Relaxed surfaces of LiIr6Mn (Pmmm)

Miller indices refer to the conventional cell with roughly a = 2.7 Å, b = 10.7 Å, c = 3.8 Å. A slab's termination, or an adsorbate's site, needn't be the most stable one. Unless it was free, the lattice is the bulk crystal's, which may come from another functional.

A (010) slab (12 Ir, 2 Li and 2 Mn atoms, net moment 0.3 μB), relaxed in r2SCAN:
16
Lattice="3.8041 0 0 0 5.4195 0 0 0 24.965" pbc="T T F"
Li 0 2.71 7.038
Ir 1.902 1.347 8.518
Ir 1.902 4.072 8.518
Ir 0 0 9.735
Ir 0 2.71 9.702
Ir 1.902 1.357 11.19
Ir 1.902 4.062 11.19
Mn 0 0 12.483
Mn 0 2.71 12.483
Ir 1.902 1.357 13.775
Ir 1.902 4.062 13.775
Ir 0 0 15.23
Ir 0 2.71 15.263
Ir 1.902 1.347 16.447
Ir 1.902 4.072 16.447
Li 0 2.71 17.927

A (010) slab (12 Ir, 2 Li and 2 Mn atoms), relaxed in r2SCAN with the first 8 atoms held:
16
Lattice="3.8041 0 0 0 5.4195 0 0 0 23.6879" pbc="T T F"
Ir 0 0 9.733
Ir 0 2.71 9.733
Ir 1.902 1.355 11.157
Ir 1.902 4.065 11.157
Mn 0 0 12.483
Mn 0 2.71 12.483
Ir 1.902 1.355 13.808
Ir 1.902 4.065 13.808
Li 0 0 7.069
Li 0 2.71 7.069
Ir 1.902 1.355 8.475
Ir 1.902 4.065 8.475
Ir 0 0 15.246
Ir 0 2.71 15.246
Ir 1.902 1.355 16.431
Ir 1.902 4.065 16.431

A (041) slab (60 Ir, 10 Li and 10 Mn atoms), relaxed in r2SCAN:
80
Lattice="5.4195 0 0 2.7098 18.5702 0 0 0 23.1869" pbc="T T F"
Li 2.71 0.016 6.834
Li 5.42 0.016 6.834
Ir 1.355 2.448 7.232
Ir 4.065 2.448 7.232
Mn 2.71 9.293 7.243
Mn 5.42 9.293 7.243
Ir 2.71 4.706 7.294
Ir 5.42 4.706 7.294
Ir 4.065 11.577 7.312
Ir 6.774 11.577 7.312
Ir 4.065 16.181 7.34
Ir 6.774 16.181 7.34
Ir 1.355 6.949 7.386
Ir 4.065 6.949 7.386
Ir 2.71 13.968 7.373
Ir 5.42 13.968 7.373
Ir 4.065 17.765 9.219
Ir 6.774 17.765 9.219
Ir 2.71 1.44 9.271
Ir 5.42 1.44 9.271
Ir 4.065 13.125 9.433
Ir 6.774 13.125 9.433
Li 2.71 15.43 9.395
Li 5.42 15.43 9.395
Ir 1.355 3.834 9.466
Ir 4.065 3.834 9.466
Mn 2.71 6.169 9.502
Mn 5.42 6.169 9.502
Ir 1.355 8.456 9.511
Ir 4.065 8.456 9.511
Ir 2.71 10.813 9.522
Ir 5.42 10.813 9.522
Ir 2.71 16.935 11.409
Ir 5.42 16.935 11.409
Ir 1.355 0.747 11.536
Ir 4.065 0.747 11.536
Ir 4.065 14.617 11.497
Ir 6.774 14.617 11.497
Mn 2.71 3.051 11.593
Mn 5.42 3.051 11.593
Li 2.71 12.336 11.593
Li 5.42 12.336 11.593
Ir 1.355 5.355 11.651
Ir 4.065 5.355 11.651
Ir 4.065 10.055 11.69
Ir 6.774 10.055 11.69
Ir 2.71 7.737 11.778
Ir 5.42 7.737 11.778
Ir 1.355 2.268 13.721
Ir 4.065 2.268 13.721
Ir 2.71 13.86 13.665
Ir 5.42 13.86 13.665
Ir 4.065 16.216 13.675
Ir 6.774 16.216 13.675
Mn 2.71 18.504 13.685
Mn 5.42 18.504 13.685
Li 2.71 9.243 13.792
Li 5.42 9.243 13.792
Ir 4.065 11.547 13.753
Ir 6.774 11.547 13.753
Ir 2.71 4.662 13.915
Ir 5.42 4.662 13.915
Ir 1.355 6.908 13.967
Ir 4.065 6.908 13.967
Ir 1.355 8.491 15.847
Ir 4.065 8.491 15.847
Ir 2.71 10.704 15.814
Ir 5.42 10.704 15.814
Ir 4.065 17.723 15.801
Ir 6.774 17.723 15.801
Ir 2.71 1.396 15.893
Ir 5.42 1.396 15.893
Ir 4.065 13.096 15.875
Ir 6.774 13.096 15.875
Mn 2.71 15.379 15.944
Mn 5.42 15.379 15.944
Ir 1.355 3.654 15.954
Ir 4.065 3.654 15.954
Li 2.71 6.086 16.353
Li 5.42 6.086 16.353

A (101) slab (60 Ir, 10 Li and 10 Mn atoms), relaxed in r2SCAN:
80
Lattice="9.3411 0 0 4.6705 10.645 0 0 0 23.1483" pbc="T T F"
Li 3.111 0 6.284
Li 7.781 0 6.284
Mn 3.079 5.323 7.048
Mn 7.75 5.323 7.048
Ir 0.775 1.256 7.195
Ir 5.445 1.256 7.195
Ir 5.406 4.007 7.227
Ir 10.076 4.007 7.227
Ir 5.406 6.638 7.227
Ir 10.076 6.638 7.227
Ir 5.445 9.389 7.195
Ir 10.116 9.389 7.195
Ir 3.129 2.576 7.264
Ir 7.8 2.576 7.264
Ir 7.8 8.069 7.264
Ir 12.47 8.069 7.264
Li 4.646 0 9.305
Li 9.316 0 9.305
Ir 2.341 1.244 9.355
Ir 7.012 1.244 9.355
Ir 4.656 2.572 9.358
Ir 9.327 2.572 9.358
Ir 2.309 4.009 9.42
Ir 6.98 4.009 9.42
Mn 4.651 5.323 9.362
Mn 9.322 5.323 9.362
Ir 6.98 6.636 9.42
Ir 11.65 6.636 9.42
Ir 4.656 8.073 9.358
Ir 9.327 8.073 9.358
Ir 7.012 9.401 9.355
Ir 11.682 9.401 9.355
Li 1.572 0 11.574
Li 6.243 0 11.574
Ir 3.907 1.284 11.574
Ir 8.578 1.284 11.574
Ir 1.572 2.542 11.574
Ir 6.243 2.542 11.574
Ir 3.907 3.983 11.574
Ir 8.578 3.983 11.574
Mn 6.243 5.323 11.574
Mn 10.913 5.323 11.574
Ir 3.907 6.662 11.574
Ir 8.578 6.662 11.574
Ir 6.243 8.103 11.574
Ir 10.913 8.103 11.574
Ir 8.578 9.361 11.574
Ir 13.248 9.361 11.574
Ir 5.506 4.009 13.728
Ir 10.176 4.009 13.728
Ir 5.506 6.636 13.728
Ir 10.176 6.636 13.728
Li 3.169 0 13.843
Li 7.84 0 13.843
Ir 0.803 1.244 13.793
Ir 5.474 1.244 13.793
Ir 3.159 2.572 13.79
Ir 7.829 2.572 13.79
Mn 3.164 5.323 13.786
Mn 7.834 5.323 13.786
Ir 7.829 8.073 13.79
Ir 12.5 8.073 13.79
Ir 5.474 9.401 13.793
Ir 10.144 9.401 13.793
Ir 4.686 2.576 15.884
Ir 9.356 2.576 15.884
Ir 2.409 4.007 15.921
Ir 7.08 4.007 15.921
Ir 7.08 6.638 15.921
Ir 11.75 6.638 15.921
Ir 4.686 8.069 15.884
Ir 9.356 8.069 15.884
Ir 2.37 1.256 15.953
Ir 7.04 1.256 15.953
Ir 7.04 9.389 15.953
Ir 11.711 9.389 15.953
Mn 4.736 5.323 16.1
Mn 9.406 5.323 16.1
Li 0.034 0 16.865
Li 4.704 0 16.865

A (021) slab (48 Ir, 8 Li and 8 Mn atoms, net moment 0.1 μB), relaxed in r2SCAN with the first 20 atoms held:
64
Lattice="5.4195 0 0 2.7098 13.0844 0 0 0 26.6995" pbc="T T F"
Ir 2.71 12.966 11.751
Ir 5.42 12.966 11.751
Ir 2.71 6.567 11.854
Ir 5.42 6.567 11.854
Ir 4.065 10.805 12.545
Ir 6.774 10.805 12.545
Ir 1.355 4.303 12.573
Ir 4.065 4.303 12.573
Mn 2.71 2.118 13.35
Mn 5.42 2.118 13.35
Li 2.71 8.66 13.35
Li 5.42 8.66 13.35
Ir 4.065 13.018 14.126
Ir 6.774 13.018 14.126
Ir 1.355 6.515 14.155
Ir 4.065 6.515 14.155
Ir 2.71 10.754 14.846
Ir 5.42 10.754 14.846
Ir 2.71 4.355 14.948
Ir 5.42 4.355 14.948
Li 2.71 0.071 6.959
Mn 2.71 6.496 7.289
Ir 1.35 4.293 8.106
Ir 4.069 4.293 8.106
Ir 4.054 10.926 8.113
Ir 6.785 10.926 8.113
Ir 5.42 2.125 8.737
Ir 2.71 2.161 8.72
Ir 2.71 8.798 8.757
Ir 5.42 8.856 8.835
Ir 4.06 13.031 9.385
Ir 6.779 13.031 9.385
Ir 4.094 6.522 9.458
Ir 6.745 6.522 9.458
Mn 2.71 4.347 10.289
Mn 5.42 4.335 10.289
Li 2.71 10.884 10.288
Li 5.42 10.895 10.29
Ir 1.354 2.124 11.075
Ir 4.066 2.124 11.075
Ir 4.056 8.709 11.055
Ir 6.783 8.709 11.055
Ir 1.358 2.113 15.625
Ir 4.062 2.113 15.625
Ir 4.057 8.611 15.645
Ir 6.782 8.611 15.645
Li 2.71 6.429 16.415
Li 5.42 6.435 16.408
Mn 2.71 12.987 16.415
Mn 5.42 12.974 16.404
Ir 4.091 10.799 17.239
Ir 6.748 10.799 17.239
Ir 1.35 4.289 17.315
Ir 4.07 4.289 17.315
Ir 2.71 8.496 17.938
Ir 5.42 8.492 17.87
Ir 2.71 2.104 17.975
Ir 5.42 2.078 17.966
Ir 1.355 6.394 18.587
Ir 4.065 6.394 18.587
Ir 4.071 13.026 18.592
Ir 6.768 13.026 18.592
Mn 2.71 10.813 19.406
Li 2.71 4.175 19.751
